Relaxed point defects in GaN5O14 (C2)

Each is one defect in a periodic cell, named by the atoms that it adds and removes. Nearby atoms may have rearranged, and its site needn't be the most stable one. Unless it was free, the lattice is the bulk crystal's, which may come from another functional.

One O vacancy (Ga4N20O55), relaxed in r2SCAN+rVV10:
79
Lattice="-6.0019 -5.7261 6.4235 6.0019 -5.7261 -6.4235 7.0355 17.1783 6.5925" pbc="T T T"
O 5.08 -3.781 -4.532
O 5.629 -0.702 -2.945
N 6.267 -1.144 -2.008
O 1.591 -6.42 -1.06
O 5.574 -1.838 -1.115
O 1.558 -0.717 -0.989
O 8.086 2.166 -0.924
O 5.376 1.176 -0.786
O 2.814 -2.365 -0.292
O 9.357 6.195 -0.258
N 1.922 -7.37 -0.22
N 1.874 -1.644 -0.123
N 8.428 6.921 -0.071
Ga 0.017 -5.778 -0.008
Ga -0.019 -0.057 0.02
Ga 6.509 2.82 0.065
N 4.623 1.213 0.226
N 11.129 9.819 0.338
O 3.698 0.481 0.429
O 10.201 9.083 0.522
O 1.19 -7.392 0.809
O 1.098 -1.677 0.877
O 7.667 6.895 0.94
O 4.941 2.156 1.076
O 0.961 -4.69 1.223
O 0.958 1.043 1.216
O 11.43 10.764 1.183
O 7.483 3.877 1.307
O -0.947 -3.851 1.906
O 5.6 4.756 2.002
N 0.251 -3.998 2.103
N 0.268 1.766 2.089
N 6.798 4.588 2.188
O 0.874 -3.548 3.047
O 0.909 2.211 3.027
O 7.438 5.036 3.122
O 7.436 10.768 3.131
O -2.998 -7.712 3.224
N -2.995 -6.596 3.226
O -2.987 -5.478 3.228
O 3.482 -2.547 3.288
O 3.51 0.944 3.278
N 3.515 2.061 3.282
O 3.521 3.178 3.288
O 3.49 6.672 3.304
N 3.481 7.788 3.298
O 9.85 9.339 3.295
N 9.638 10.399 3.349
O -0.42 -0.674 3.463
O 6.129 2.196 3.558
O 6.118 7.919 3.552
N 0.221 -1.114 4.392
N 6.761 7.463 4.483
N 6.769 13.206 4.497
O 1.422 -0.949 4.584
O 1.463 4.741 4.601
O 7.963 7.626 4.656
O 7.957 13.39 4.7
O -0.462 -1.825 5.285
O 6.079 6.76 5.365
O 6.08 12.473 5.364
O 2.102 2.128 5.493
O -0.593 1.151 5.692
O 5.959 9.764 5.738
O 5.9 4.046 5.76
O -3.174 -2.389 5.977
O 3.317 6.207 6.143
N 2.385 6.93 6.338
Ga 0.522 2.757 6.494
N -1.37 1.201 6.691
N 5.176 9.796 6.733
O -2.302 0.481 6.884
O 4.235 9.078 6.895
O 1.602 6.87 7.327
O -1.052 2.152 7.534
O 5.49 10.723 7.6
O 1.477 3.856 7.754
O -0.389 4.78 8.428
N 0.798 4.581 8.6
